Relaxed structures from a DFT study of a 4-layer stack of WSe2 in AbA BaB AcA CaC stacking; sites lettered from the bottom, anions in capitals

They can include metastable forms, forms that only their symmetry keeps from distorting, and reference structures, such as a clean host or a free molecule. Many lattices were held, and may come from another functional.

A free-standing sheet (8 Se and 4 W atoms), relaxed in r2SCAN+rVV10:
12
Lattice="2.8606 -1.6516 0 2.8606 1.6516 0 0 0 37" pbc="T T F"
Se 0 0 6.937
W 1.907 0 8.604
Se 0 0 10.272
Se 1.907 0 13.531
W 0 0 15.199
Se 1.907 0 16.866
Se 0 0 20.134
W 3.814 0 21.801
Se 0 0 23.469
Se 3.814 0 26.728
W 0 0 28.396
Se 3.814 0 30.063

A free-standing sheet (8 Se and 4 W atoms), relaxed in rev-vdW-DF2:
12
Lattice="2.857 -1.6495 0 2.857 1.6495 0 0 0 38" pbc="T T F"
Se 0 0 7.48
W 1.905 0 9.166
Se 0 0 10.855
Se 1.905 0 14.031
W 0 0 15.719
Se 1.905 0 17.408
Se 0 0 20.593
W 3.809 0 22.28
Se 0 0 23.969
Se 3.809 0 27.145
W 0 0 28.834
Se 3.809 0 30.52

A free-standing sheet (8 Se and 4 W atoms), relaxed in optB86b-vdW:
12
Lattice="2.855 -1.6483 0 2.855 1.6483 0 0 0 38" pbc="T T F"
Se 0 0 7.457
W 1.903 0 9.143
Se 0 0 10.833
Se 1.903 0 14.022
W 0 0 15.712
Se 1.903 0 17.401
Se 0 0 20.6
W 3.807 0 22.288
Se 0 0 23.978
Se 3.807 0 27.167
W 0 0 28.856
Se 3.807 0 30.543

A free-standing sheet (8 Se and 4 W atoms), relaxed in LDA:
12
Lattice="2.8167 -1.6262 0 2.8167 1.6262 0 0 0 37" pbc="T T F"
Se 0 0 7.197
W 1.878 0 8.867
Se 0 0 10.541
Se 1.878 0 13.609
W 0 0 15.282
Se 1.878 0 16.955
Se 0 0 20.046
W 3.756 0 21.718
Se 0 0 23.392
Se 3.756 0 26.458
W 0 0 28.132
Se 3.756 0 29.802
